Relaxed structures from a DFT study of Gd in place of Ga at the 180° domain wall on (10-10) in wurtzite GaN

They can include metastable forms and reference structures, such as a clean host or a free molecule. Learned potentials proposed many of the starting structures, and made any amorphous part.

The defect with the wall at one place (Ga107GdN108), relaxed in r2SCAN+rVV10:
216
Lattice="10.3488 0 0 0 9.5308 0 0.0003 1.5883 24.8542" pbc="T T T"
N 2.85 2.294 0.974
Ga 4.829 2.294 0.984
N 8.023 2.295 0.98
Ga 10.001 2.293 0.992
N 2.85 5.471 0.979
Ga 4.83 5.472 0.99
N 8.02 5.471 0.99
Ga 9.999 5.471 1.01
N 2.85 8.649 0.974
Ga 4.829 8.649 0.985
N 8.023 8.648 0.98
Ga 10.001 8.65 0.993
N 0.283 0.707 1.873
Ga 2.222 0.707 1.851
N 5.456 0.706 1.868
Ga 7.395 0.706 1.854
N 0.283 3.879 1.877
Ga 2.222 3.882 1.852
N 5.455 3.881 1.87
Ga 7.394 3.881 1.858
N 0.283 7.064 1.877
Ga 2.222 7.061 1.853
N 5.455 7.062 1.871
Ga 7.394 7.062 1.858
N 2.86 0.707 3.694
Ga 4.806 0.707 3.705
N 8.034 0.707 3.696
Ga 9.98 0.707 3.708
N 2.86 3.882 3.695
Ga 4.805 3.882 3.707
N 8.034 3.882 3.699
Ga 9.98 3.88 3.711
N 2.86 7.061 3.696
Ga 4.805 7.061 3.707
N 8.034 7.061 3.699
Ga 9.98 7.062 3.711
N 0.273 2.293 4.613
Ga 2.219 2.294 4.6
N 5.447 2.294 4.612
Ga 7.393 2.294 4.603
N 0.273 5.471 4.608
Ga 2.219 5.471 4.598
N 5.447 5.471 4.61
Ga 7.393 5.471 4.601
Ga 2.219 8.65 4.598
N 5.447 8.649 4.61
Ga 7.393 8.65 4.601
N 0.273 8.651 4.61
N 2.87 2.294 6.437
N 8.044 2.294 6.439
N 2.871 5.47 6.434
N 8.044 5.471 6.437
Ga 9.984 5.47 6.449
N 8.044 8.65 6.438
N 2.871 8.65 6.434
Ga 9.984 8.65 6.45
Ga 4.809 2.294 6.454
Ga 9.984 2.294 6.453
Ga 4.81 5.47 6.452
Ga 4.81 8.65 6.452
N 0.265 0.706 7.325
Ga 2.243 0.706 7.319
N 5.437 0.706 7.33
Ga 7.416 0.706 7.322
N 0.265 3.883 7.324
Ga 2.243 3.883 7.319
N 5.437 3.883 7.33
Ga 7.416 3.883 7.321
N 0.268 7.06 7.313
Ga 2.246 7.06 7.313
N 5.436 7.06 7.326
Ga 7.415 7.06 7.317
Ga 0.329 7.06 9.246
Ga 0.328 0.705 9.263
N 2.308 0.706 9.261
Ga 5.503 0.706 9.271
N 7.481 0.706 9.262
Ga 0.328 3.884 9.262
N 2.308 3.883 9.26
Ga 5.503 3.883 9.271
N 7.481 3.883 9.262
N 2.309 7.06 9.254
Ga 5.503 7.06 9.266
N 7.479 7.06 9.255
Ga 2.935 2.295 10.138
Ga 8.108 2.295 10.137
N 10.048 2.295 10.138
Ga 2.937 5.473 10.134
Ga 8.108 5.474 10.133
N 10.048 5.48 10.13
Ga 2.937 8.646 10.134
Ga 8.108 8.645 10.133
N 10.048 8.64 10.131
N 4.875 2.295 10.155
N 4.875 5.473 10.151
N 4.875 8.647 10.152
Ga 0.349 2.295 11.971
N 2.295 2.295 11.98
Ga 5.528 2.295 11.991
N 7.474 2.295 11.982
Ga 0.357 5.49 11.958
N 2.301 5.477 11.977
Ga 5.526 5.475 11.986
N 7.469 5.477 11.973
Ga 0.357 8.63 11.958
N 2.301 8.643 11.977
Ga 5.526 8.645 11.987
N 7.47 8.642 11.973
N 10.059 3.909 12.835
N 10.059 10.211 12.835
Ga 2.933 3.885 12.889
N 4.881 3.886 12.893
Ga 8.111 3.891 12.882
Ga 2.936 7.06 12.899
N 4.886 7.06 12.903
Ga 8.107 7.06 12.894
N 10.059 7.06 12.896
Ga 2.933 10.235 12.889
N 4.881 10.234 12.893
Ga 8.111 10.229 12.882
Ga 0.346 3.904 14.656
N 2.302 3.88 14.732
Ga 5.525 3.901 14.723
N 7.461 3.91 14.714
Ga 0.348 7.06 14.734
N 2.295 7.06 14.736
Ga 5.525 7.06 14.738
N 7.477 7.06 14.733
Ga 0.346 10.215 14.656
N 2.302 10.24 14.732
Ga 5.525 10.219 14.723
N 7.46 10.21 14.714
N 9.972 2.295 15.376
Ga 3.002 2.295 15.632
N 4.945 2.295 15.639
Ga 8.066 2.295 15.584
Ga 2.931 5.471 15.655
N 4.878 5.475 15.656
Ga 8.114 5.473 15.653
N 10.07 5.462 15.658
Ga 2.931 8.649 15.655
N 4.878 8.645 15.656
Ga 8.114 8.647 15.653
N 10.069 8.658 15.658
Gd 0.304 2.295 17.477
N 2.528 2.295 17.492
Ga 5.551 2.295 17.494
N 7.546 2.295 17.489
Ga 0.351 5.51 17.512
N 2.306 5.466 17.497
Ga 5.526 5.487 17.488
N 7.462 5.492 17.481
Ga 0.351 8.61 17.512
Ga 5.526 8.633 17.488
N 7.462 8.628 17.481
N 2.306 8.654 17.497
Ga 3.005 3.899 18.426
N 4.948 3.896 18.427
Ga 8.069 3.933 18.448
Ga 2.936 7.06 18.418
N 4.881 7.06 18.421
Ga 8.119 7.06 18.415
N 10.064 7.06 18.43
Ga 3.005 10.221 18.426
N 4.948 10.224 18.427
Ga 8.069 10.187 18.448
N 9.977 4.086 18.554
N 9.977 10.034 18.554
Ga 0.347 3.928 20.316
N 2.305 3.887 20.25
Ga 5.526 3.887 20.278
N 7.463 3.886 20.286
Ga 0.343 7.06 20.273
N 2.295 7.06 20.253
Ga 5.526 7.06 20.256
N 7.478 7.06 20.253
Ga 0.347 10.192 20.316
N 2.305 10.233 20.25
Ga 5.527 10.233 20.278
N 7.464 10.234 20.286
Ga 2.937 2.295 21.164
N 4.881 2.295 21.177
Ga 8.123 2.295 21.172
N 10.072 2.295 21.178
Ga 2.942 5.477 21.17
N 4.886 5.478 21.18
Ga 8.121 5.478 21.181
N 10.063 5.499 21.233
Ga 2.942 8.643 21.17
N 4.886 8.642 21.18
Ga 8.121 8.642 21.181
N 10.063 8.621 21.234
Ga 0.351 2.295 23.029
N 2.29 2.295 23.002
Ga 5.526 2.295 23.019
N 7.467 2.294 23.008
N 2.295 5.473 23.008
Ga 5.525 5.474 23.023
N 7.464 5.476 23.015
N 2.295 8.647 23.008
Ga 5.525 8.646 23.023
N 7.464 8.644 23.015
Ga 0.355 5.482 23.056
Ga 0.355 8.638 23.056
Ga 2.921 3.882 23.887
N 4.899 3.883 23.897
Ga 8.093 3.884 23.893
N 10.073 3.881 23.908
Ga 2.925 7.06 23.893
N 4.9 7.06 23.904
Ga 8.095 7.06 23.904
N 10.074 7.06 23.936
Ga 2.921 10.238 23.887
N 4.899 10.237 23.897
Ga 8.093 10.236 23.893
N 10.073 10.239 23.909

The defect with the wall at one place (Ga107GdN108), relaxed in r2SCAN+rVV10:
216
Lattice="10.3488 0 0 0 9.5308 0 0.0003 1.5883 24.8542" pbc="T T T"
N 2.865 2.294 0.96
Ga 4.841 2.294 0.97
N 8.035 2.294 0.958
Ga 10.015 2.294 0.951
N 2.863 5.471 0.966
Ga 4.841 5.471 0.975
N 8.036 5.47 0.965
Ga 10.016 5.47 0.967
N 2.863 8.648 0.966
Ga 4.841 8.648 0.975
N 8.036 8.648 0.964
Ga 10.016 8.649 0.967
N 0.296 0.714 1.835
Ga 2.236 0.709 1.837
Ga 7.407 0.708 1.838
N 0.296 3.874 1.835
Ga 2.236 3.879 1.837
Ga 7.407 3.88 1.838
N 0.296 7.059 1.842
Ga 2.235 7.059 1.841
Ga 7.409 7.059 1.842
N 5.469 0.707 1.856
N 5.469 3.881 1.856
N 5.469 7.059 1.859
N 2.874 0.711 3.677
Ga 4.818 0.709 3.691
N 8.043 0.711 3.681
Ga 9.987 0.724 3.662
N 2.874 3.876 3.678
Ga 4.818 3.879 3.691
N 8.043 3.877 3.681
Ga 9.987 3.864 3.662
N 2.87 7.059 3.687
Ga 4.816 7.059 3.695
N 8.049 7.059 3.684
Ga 9.995 7.059 3.675
N 0.285 5.445 4.539
N 0.285 8.674 4.539
N 0.285 2.294 4.6
Ga 2.236 2.294 4.599
N 5.458 2.294 4.608
Ga 7.407 2.294 4.603
Ga 2.232 5.462 4.586
N 5.463 5.468 4.597
Ga 7.41 5.468 4.593
Ga 2.233 8.656 4.586
N 5.463 8.651 4.597
Ga 7.41 8.65 4.593
N 2.866 2.294 6.437
Ga 4.818 2.294 6.442
N 8.049 2.294 6.44
Ga 9.995 2.294 6.438
N 2.883 5.444 6.418
Ga 9.997 5.45 6.36
Ga 4.818 5.453 6.428
N 8.041 5.474 6.436
N 8.041 8.645 6.436
N 2.883 8.675 6.418
Ga 4.818 8.665 6.428
Ga 9.997 8.669 6.36
N 0.372 7.059 7.081
Ga 2.278 7.059 7.288
N 5.399 7.059 7.343
Ga 7.342 7.059 7.336
N 0.274 0.696 7.362
Ga 2.229 0.707 7.358
N 5.465 0.709 7.361
Ga 7.413 0.705 7.359
N 0.274 3.892 7.362
Ga 2.229 3.881 7.358
N 5.465 3.879 7.361
Ga 7.413 3.883 7.359
N 2.882 0.726 9.185
Ga 4.817 0.721 9.193
N 8.037 0.699 9.201
Ga 9.992 0.744 9.216
Ga 9.992 3.844 9.216
N 2.882 3.862 9.185
Ga 4.818 3.867 9.192
N 8.037 3.888 9.201
N 2.798 7.059 9.193
Ga 4.793 7.059 9.198
N 7.815 7.059 9.197
Gd 10.04 7.059 9.181
N 0.28 2.294 10.135
Ga 2.224 2.294 10.119
N 5.463 2.294 10.125
Ga 7.407 2.294 10.123
N 5.396 5.458 10.131
Ga 7.338 5.455 10.13
N 5.396 8.66 10.131
Ga 7.338 8.664 10.13
Ga 2.275 5.421 10.152
Ga 2.275 8.698 10.152
N 0.366 5.268 10.259
N 0.366 8.851 10.259
N 2.865 2.294 11.957
Ga 4.817 2.294 11.961
N 8.048 2.294 11.958
Ga 10.001 2.294 11.977
Ga 9.997 5.426 12.02
N 2.88 5.468 11.99
Ga 4.817 5.467 11.982
N 8.039 5.467 11.954
N 2.88 8.651 11.99
Ga 4.817 8.651 11.982
N 8.039 8.652 11.954
Ga 9.997 8.693 12.02
N 0.281 3.855 12.938
Ga 2.223 3.876 12.885
N 5.458 3.876 12.884
Ga 7.402 3.877 12.874
N 0.272 7.059 12.883
Ga 2.221 7.059 12.877
N 5.463 7.059 12.881
Ga 7.407 7.059 12.868
Ga 2.223 10.243 12.885
N 5.458 10.243 12.884
Ga 7.402 10.241 12.874
N 0.281 10.263 12.938
N 2.88 3.878 14.719
Ga 4.819 3.88 14.727
N 8.05 3.881 14.712
N 2.877 7.059 14.712
Ga 4.818 7.059 14.723
N 8.054 7.059 14.706
Ga 9.994 7.059 14.733
N 2.88 10.24 14.719
Ga 4.819 10.239 14.727
N 8.049 10.238 14.712
Ga 9.989 3.872 14.761
Ga 9.989 10.246 14.76
N 0.27 2.294 15.641
Ga 2.249 2.294 15.608
N 5.444 2.294 15.608
Ga 7.42 2.294 15.597
N 0.271 5.473 15.613
Ga 2.251 5.47 15.597
N 5.445 5.471 15.602
Ga 7.423 5.472 15.592
N 0.271 8.646 15.612
Ga 2.251 8.649 15.597
N 5.445 8.647 15.601
Ga 7.423 8.647 15.591
N 2.324 2.294 17.548
Ga 5.514 2.294 17.548
N 7.494 2.294 17.537
N 2.321 5.47 17.538
Ga 5.515 5.471 17.543
N 7.495 5.471 17.533
N 2.321 8.648 17.538
Ga 5.515 8.647 17.543
N 7.495 8.647 17.532
Ga 0.346 2.294 17.569
Ga 0.343 5.472 17.552
Ga 0.343 8.646 17.551
Ga 2.951 3.884 18.416
N 4.89 3.884 18.429
Ga 8.122 3.883 18.411
N 10.062 3.886 18.436
Ga 2.949 7.059 18.412
N 4.889 7.059 18.427
Ga 8.122 7.059 18.409
N 10.062 7.06 18.431
Ga 2.951 10.234 18.416
N 4.89 10.234 18.429
Ga 8.122 10.235 18.411
N 10.062 10.232 18.436
Ga 0.364 3.884 20.269
N 2.31 3.883 20.258
Ga 5.539 3.883 20.266
N 7.484 3.883 20.254
Ga 0.364 7.06 20.266
N 2.31 7.06 20.255
Ga 5.539 7.06 20.264
N 7.484 7.06 20.252
Ga 0.364 10.233 20.269
N 2.31 10.235 20.258
Ga 5.539 10.235 20.266
N 7.484 10.235 20.254
Ga 2.951 2.293 21.159
N 4.897 2.293 21.168
Ga 8.126 2.293 21.157
N 10.071 2.293 21.167
Ga 2.952 5.472 21.16
N 4.897 5.472 21.169
Ga 8.126 5.472 21.157
N 10.071 5.473 21.168
Ga 2.952 8.647 21.161
N 4.898 8.647 21.17
Ga 8.126 8.647 21.159
N 10.071 8.646 21.171
Ga 0.361 2.292 23.007
N 2.3 2.293 22.996
Ga 5.535 2.293 23.01
N 7.473 2.292 22.992
Ga 0.361 5.473 23.008
N 2.3 5.472 22.996
Ga 5.535 5.472 23.011
N 7.473 5.473 22.993
Ga 0.361 8.647 23.012
N 2.301 8.647 22.998
Ga 5.535 8.647 23.013
N 7.474 8.648 22.995
Ga 2.929 3.882 23.875
N 4.908 3.882 23.884
Ga 8.098 3.882 23.871
N 10.076 3.882 23.871
Ga 2.929 7.059 23.88
N 4.908 7.059 23.889
Ga 8.101 7.059 23.878
N 10.08 7.059 23.883
Ga 2.929 10.236 23.879
N 4.908 10.236 23.888
Ga 8.102 10.236 23.877
N 10.08 10.236 23.882

The defect with the wall at one place (Ga107GdN108), relaxed in r2SCAN+rVV10:
216
Lattice="10.3488 0 0 0 9.5308 0 0.0003 1.5883 24.8542" pbc="T T T"
N 2.854 2.294 0.965
Ga 4.832 2.294 0.973
N 8.027 2.294 0.966
Ga 10.007 2.293 0.97
N 2.854 5.473 0.965
Ga 4.833 5.473 0.973
N 8.027 5.473 0.966
Ga 10.007 5.474 0.971
N 2.854 8.649 0.967
Ga 4.833 8.649 0.975
N 8.027 8.649 0.968
Ga 10.007 8.648 0.975
Ga 2.226 0.707 1.841
Ga 7.4 0.706 1.843
N 0.288 3.884 1.843
Ga 2.226 3.884 1.837
Ga 7.399 3.883 1.837
Ga 2.226 7.06 1.842
Ga 7.4 7.061 1.843
N 0.287 0.707 1.853
N 5.46 0.707 1.857
N 5.46 3.883 1.853
N 0.287 7.06 1.854
N 5.46 7.06 1.857
N 2.865 0.707 3.684
Ga 4.811 0.707 3.694
N 8.04 0.707 3.686
Ga 9.986 0.707 3.689
N 2.866 3.883 3.679
Ga 4.811 3.883 3.689
N 8.038 3.883 3.679
Ga 9.984 3.883 3.673
N 2.865 7.06 3.685
Ga 4.811 7.06 3.694
N 8.04 7.06 3.686
Ga 9.986 7.06 3.689
N 0.279 2.303 4.578
Ga 2.225 2.298 4.585
N 5.452 2.297 4.596
Ga 7.397 2.297 4.586
N 0.279 5.463 4.579
Ga 2.225 5.469 4.586
N 5.452 5.47 4.596
Ga 7.397 5.47 4.586
N 0.276 8.649 4.588
Ga 2.222 8.649 4.586
N 5.456 8.649 4.597
Ga 7.402 8.649 4.592
N 2.878 2.304 6.423
Ga 4.816 2.301 6.438
N 8.047 2.299 6.423
Ga 9.987 2.309 6.414
N 2.878 5.462 6.423
Ga 4.816 5.465 6.438
N 8.047 5.468 6.423
Ga 9.987 5.458 6.414
N 2.88 8.649 6.421
Ga 4.817 8.649 6.437
N 8.05 8.649 6.436
Ga 9.992 8.649 6.434
N 0.292 0.728 7.254
Ga 2.263 0.71 7.299
N 5.434 0.709 7.312
Ga 7.415 0.714 7.308
N 0.262 3.883 7.321
Ga 2.242 3.883 7.317
N 5.443 3.883 7.326
Ga 7.422 3.883 7.318
N 0.291 7.038 7.254
Ga 2.263 7.057 7.299
N 5.434 7.057 7.312
Ga 7.415 7.053 7.308
Ga 0.31 0.733 9.177
N 7.455 0.737 9.249
Ga 0.31 7.034 9.177
N 7.455 7.03 9.249
N 2.303 0.702 9.251
Ga 5.495 0.725 9.255
Ga 0.32 3.883 9.267
N 2.296 3.883 9.262
Ga 5.5 3.883 9.269
N 7.483 3.883 9.261
Ga 5.495 7.042 9.255
N 2.303 7.065 9.251
N 9.945 8.649 9.845
Ga 2.921 2.293 10.142
Ga 8.105 2.298 10.148
Ga 2.921 5.474 10.142
Ga 8.105 5.469 10.148
Ga 2.989 8.649 10.118
N 4.924 8.649 10.14
Ga 8.052 8.649 10.07
N 4.86 2.3 10.158
N 10.052 2.285 10.16
N 4.86 5.467 10.158
N 10.052 5.482 10.16
Ga 0.35 2.332 12.016
N 2.3 2.289 11.994
Ga 5.522 2.31 11.992
N 7.455 2.315 11.982
Ga 0.35 5.435 12.016
N 2.3 5.478 11.993
Ga 5.522 5.457 11.992
N 7.455 5.452 11.982
Gd 0.29 8.649 11.956
N 2.512 8.649 11.988
Ga 5.548 8.649 11.996
N 7.541 8.649 11.986
Ga 2.928 3.883 12.914
N 4.873 3.883 12.918
Ga 8.11 3.883 12.914
N 10.056 3.883 12.927
Ga 2.993 7.047 12.922
N 4.938 7.049 12.923
Ga 8.062 7.012 12.946
N 4.938 10.249 12.923
Ga 2.993 10.251 12.922
Ga 8.062 10.286 12.946
N 9.974 0.903 13.049
N 9.973 6.863 13.049
N 2.3 7.056 14.749
N 2.301 10.241 14.749
Ga 0.339 3.883 14.768
N 2.29 3.883 14.751
Ga 5.522 3.883 14.753
N 7.473 3.883 14.752
Ga 0.344 7.018 14.81
Ga 5.522 7.057 14.773
N 7.458 7.058 14.783
Ga 5.522 10.241 14.773
N 7.458 10.24 14.783
Ga 0.345 10.28 14.81
Ga 2.932 2.3 15.675
N 4.88 2.301 15.676
Ga 8.111 2.301 15.685
N 10.057 2.321 15.727
N 10.057 5.446 15.727
Ga 2.932 5.467 15.675
N 4.88 5.466 15.676
Ga 8.111 5.466 15.685
Ga 2.928 8.649 15.67
N 4.875 8.649 15.674
Ga 8.113 8.649 15.677
N 10.065 8.649 15.676
Ga 0.35 2.306 17.541
N 2.299 2.297 17.512
Ga 5.521 2.297 17.51
N 7.468 2.298 17.516
Ga 0.35 5.461 17.542
N 2.299 5.47 17.512
Ga 5.521 5.47 17.51
N 7.468 5.468 17.516
Ga 0.347 8.649 17.516
N 2.295 8.649 17.506
Ga 5.522 8.649 17.506
N 7.472 8.649 17.511
Ga 2.939 3.883 18.427
N 4.885 3.883 18.427
Ga 8.109 3.883 18.433
Ga 2.937 7.061 18.421
N 4.885 7.061 18.422
Ga 8.11 7.06 18.424
N 10.058 7.062 18.432
Ga 2.937 10.236 18.421
N 4.885 10.237 18.421
Ga 8.11 10.238 18.424
N 10.058 10.236 18.431
N 10.056 3.883 18.458
Ga 0.349 3.883 20.279
N 2.299 3.883 20.261
Ga 5.522 3.883 20.261
N 7.47 3.883 20.264
Ga 0.348 7.062 20.264
N 2.298 7.061 20.255
Ga 5.523 7.061 20.257
N 7.472 7.06 20.258
Ga 0.348 10.236 20.264
N 2.298 10.237 20.255
Ga 5.523 10.237 20.256
N 7.472 10.237 20.257
Ga 2.942 2.293 21.164
N 4.886 2.293 21.171
Ga 8.116 2.293 21.166
N 10.06 2.291 21.179
Ga 2.942 5.473 21.164
N 4.886 5.473 21.17
Ga 8.116 5.473 21.166
N 10.06 5.475 21.179
Ga 2.942 8.649 21.162
N 4.887 8.649 21.169
Ga 8.116 8.649 21.163
N 10.06 8.649 21.175
Ga 0.351 2.292 23.016
N 2.291 2.294 22.998
Ga 5.524 2.294 23.012
N 7.464 2.294 23
Ga 0.351 5.473 23.017
N 2.29 5.472 22.999
Ga 5.524 5.472 23.012
N 7.464 5.472 23
Ga 0.35 8.649 23.014
N 2.291 8.649 22.997
Ga 5.525 8.649 23.01
N 7.464 8.649 22.998
Ga 2.92 3.883 23.879
N 4.898 3.883 23.887
Ga 8.092 3.883 23.88
N 10.071 3.883 23.886
Ga 2.92 7.061 23.879
N 4.898 7.061 23.887
Ga 8.092 7.061 23.88
N 10.071 7.062 23.888
Ga 2.92 10.237 23.881
N 4.898 10.237 23.889
Ga 8.093 10.237 23.882
N 10.072 10.236 23.891

The defect with the wall at one place (Ga107GdN108), relaxed in r2SCAN+rVV10:
216
Lattice="10.3488 0 0 0 9.5308 0 0.0003 1.5883 24.8542" pbc="T T T"
N 2.855 2.294 0.964
Ga 4.833 2.294 0.974
N 8.028 2.294 0.966
Ga 10.007 2.293 0.967
N 2.855 5.473 0.965
Ga 4.833 5.473 0.974
N 8.028 5.473 0.967
Ga 10.007 5.474 0.968
N 2.855 8.649 0.967
Ga 4.833 8.649 0.975
N 8.028 8.648 0.969
Ga 10.007 8.648 0.973
N 0.289 0.707 1.849
Ga 2.228 0.706 1.842
Ga 7.401 0.706 1.843
N 0.29 3.883 1.837
Ga 2.229 3.883 1.837
Ga 7.4 3.883 1.839
Ga 2.228 7.06 1.842
Ga 7.401 7.06 1.844
N 5.462 0.706 1.858
N 5.461 3.883 1.855
N 0.289 7.06 1.851
N 5.462 7.06 1.859
N 2.868 0.707 3.683
Ga 4.813 0.706 3.694
N 8.042 0.707 3.685
Ga 9.988 0.708 3.683
N 2.87 3.883 3.676
Ga 4.813 3.883 3.691
N 8.04 3.883 3.679
Ga 9.985 3.883 3.664
N 2.868 7.06 3.683
Ga 4.813 7.06 3.694
N 8.042 7.06 3.686
Ga 9.988 7.058 3.684
N 0.284 2.305 4.57
Ga 2.233 2.298 4.589
N 5.456 2.295 4.6
Ga 7.403 2.297 4.592
N 0.284 5.461 4.571
Ga 2.233 5.468 4.589
N 5.456 5.471 4.6
Ga 7.403 5.47 4.592
N 0.284 8.649 4.579
Ga 2.232 8.649 4.592
N 5.458 8.649 4.601
Ga 7.407 8.649 4.596
N 2.875 2.302 6.424
Ga 4.822 2.297 6.437
N 8.042 2.301 6.428
Ga 9.991 2.316 6.397
N 2.875 5.465 6.424
Ga 4.822 5.47 6.437
N 8.042 5.466 6.428
Ga 9.991 5.45 6.397
N 2.873 8.649 6.429
Ga 4.821 8.649 6.437
N 8.051 8.649 6.433
Ga 10.003 8.649 6.413
N 0.29 0.737 7.269
Ga 2.233 0.713 7.327
Ga 7.404 0.709 7.334
N 0.28 3.883 7.346
Ga 2.228 3.883 7.339
Ga 7.402 3.883 7.346
N 0.29 7.029 7.269
Ga 2.233 7.054 7.327
Ga 7.404 7.058 7.334
N 5.461 0.706 7.35
N 5.457 3.883 7.354
N 5.461 7.061 7.35
Ga 10.003 0.739 9.092
Ga 10.003 7.027 9.092
N 2.898 0.72 9.161
Ga 4.832 0.708 9.196
N 8.059 0.716 9.174
N 2.872 3.883 9.18
Ga 4.813 3.883 9.193
N 8.055 3.883 9.186
Ga 9.997 3.883 9.196
N 2.898 7.046 9.161
Ga 4.832 7.058 9.196
N 8.059 7.05 9.174
N 0.337 8.649 9.771
Ga 2.276 8.649 10.019
N 0.272 2.284 10.079
Ga 2.255 2.291 10.068
N 5.441 2.298 10.078
Ga 7.421 2.297 10.074
N 0.272 5.483 10.079
Ga 2.255 5.476 10.068
N 5.441 5.469 10.078
Ga 7.421 5.469 10.074
N 5.476 8.649 10.088
Ga 7.442 8.649 10.056
Ga 0.337 2.337 12.04
N 2.317 2.294 12.013
Ga 5.488 2.306 12.023
N 7.453 2.316 12.016
Ga 0.337 5.429 12.04
N 7.453 5.45 12.016
N 2.317 5.472 12.013
Ga 5.488 5.46 12.022
Gd 0.098 8.648 11.964
N 2.405 8.649 11.958
Ga 5.531 8.649 12.028
N 7.596 8.649 12.026
Ga 2.928 3.883 12.91
N 4.862 3.883 12.925
Ga 8.113 3.883 12.908
N 10.048 3.883 12.929
Ga 2.95 7.068 12.889
N 4.902 7.061 12.922
Ga 2.95 10.229 12.889
N 4.902 10.236 12.922
Ga 8.056 6.986 12.967
Ga 8.056 10.31 12.967
N 9.962 0.939 13.075
N 9.962 6.827 13.075
N 2.282 3.883 14.749
N 2.297 7.058 14.742
N 2.297 10.239 14.742
Ga 0.333 3.883 14.776
Ga 5.523 3.883 14.76
N 7.471 3.883 14.755
Ga 0.347 7.014 14.821
Ga 5.503 7.058 14.777
N 7.439 7.055 14.794
Ga 5.503 10.239 14.777
N 7.439 10.242 14.794
Ga 0.347 10.283 14.821
Ga 2.924 2.299 15.669
N 4.872 2.302 15.676
Ga 8.104 2.302 15.691
N 10.05 2.322 15.736
N 10.05 5.444 15.736
Ga 2.924 5.467 15.669
N 4.872 5.464 15.676
Ga 8.104 5.464 15.691
Ga 2.917 8.649 15.666
N 4.864 8.649 15.678
Ga 8.101 8.649 15.681
N 10.054 8.649 15.674
Ga 0.345 2.307 17.547
N 2.294 2.296 17.51
Ga 5.514 2.297 17.512
N 7.461 2.299 17.521
Ga 0.346 5.46 17.547
N 2.294 5.47 17.51
Ga 5.514 5.47 17.512
N 7.461 5.468 17.521
Ga 0.339 8.649 17.517
N 2.287 8.649 17.505
Ga 5.516 8.649 17.509
N 7.465 8.648 17.515
Ga 2.934 3.883 18.425
N 4.879 3.883 18.428
Ga 8.104 3.883 18.437
Ga 2.931 7.061 18.42
N 4.879 7.061 18.423
Ga 8.104 7.059 18.427
N 10.053 7.062 18.434
Ga 2.931 10.236 18.42
N 4.879 10.237 18.422
Ga 8.104 10.238 18.427
N 10.053 10.235 18.433
N 10.051 3.883 18.463
Ga 0.346 3.883 20.283
N 2.295 3.883 20.26
Ga 5.518 3.883 20.262
N 7.466 3.883 20.268
Ga 0.344 7.062 20.265
N 2.294 7.06 20.255
Ga 5.518 7.06 20.258
N 7.467 7.06 20.26
Ga 0.344 10.235 20.265
N 2.294 10.237 20.255
Ga 5.518 10.237 20.257
N 7.467 10.237 20.26
Ga 2.939 2.293 21.163
N 4.883 2.293 21.171
Ga 8.112 2.293 21.168
N 10.057 2.29 21.18
Ga 2.939 5.473 21.163
N 4.883 5.473 21.171
Ga 8.113 5.473 21.168
N 10.057 5.476 21.18
Ga 2.939 8.649 21.162
N 4.883 8.649 21.169
Ga 8.112 8.649 21.165
N 10.057 8.649 21.175
Ga 0.349 2.292 23.016
N 2.289 2.294 22.998
Ga 5.523 2.294 23.012
N 7.461 2.293 23.001
Ga 0.349 5.474 23.017
N 2.289 5.472 22.999
Ga 5.523 5.472 23.012
N 7.461 5.472 23.001
Ga 0.349 8.649 23.013
N 2.289 8.649 22.997
Ga 5.523 8.649 23.011
N 7.462 8.649 22.999
Ga 2.919 3.883 23.879
N 4.897 3.883 23.887
Ga 8.09 3.883 23.88
N 10.069 3.882 23.884
Ga 2.919 7.061 23.88
N 4.897 7.061 23.888
Ga 8.09 7.061 23.881
N 10.069 7.062 23.886
Ga 2.919 10.236 23.881
N 4.897 10.236 23.889
Ga 8.091 10.236 23.883
N 10.07 10.236 23.89
